Relaxed crystal structures

CuCNTe (R3m), relaxed in HSE06:
{"group": "R3m", "cell": {"a": 4.382, "c": 17.459}, "sites": [["Cu", "3a", 0, 0, 0], ["C", "3a", 0, 0, 0.1776], ["N", "3a", 0, 0, 0.1115], ["Te", "3a", 0, 0, 0.2947]]}

AgSeCN (R3m), relaxed in HSE06:
{"group": "R3m", "cell": {"a": 4.548, "c": 17.669}, "sites": [["Ag", "3a", 0, 0, 0], ["C", "3a", 0, 0, 0.193], ["N", "3a", 0, 0, 0.1277], ["Se", "3a", 0, 0, 0.2959]]}

AgSCN (R3m), relaxed in HSE06:
{"group": "R3m", "cell": {"a": 4.342, "c": 17.378}, "sites": [["Ag", "3a", 0, 0, 0], ["C", "3a", 0, 0, 0.1947], ["N", "3a", 0, 0, 0.1282], ["S", "3a", 0, 0, 0.2902]]}

CuSeCN (R3m), relaxed in HSE06:
{"group": "R3m", "cell": {"a": 4.11, "c": 16.823}, "sites": [["Cu", "3a", 0, 0, 0], ["C", "3a", 0, 0, 0.1834], ["N", "3a", 0, 0, 0.1148], ["Se", "3a", 0, 0, 0.2917]]}

AgCNTe (R3m), relaxed in HSE06:
{"group": "R3m", "cell": {"a": 4.788, "c": 18.24}, "sites": [["Ag", "3a", 0, 0, 0], ["C", "3a", 0, 0, 0.1893], ["N", "3a", 0, 0, 0.1261], ["Te", "3a", 0, 0, 0.301]]}
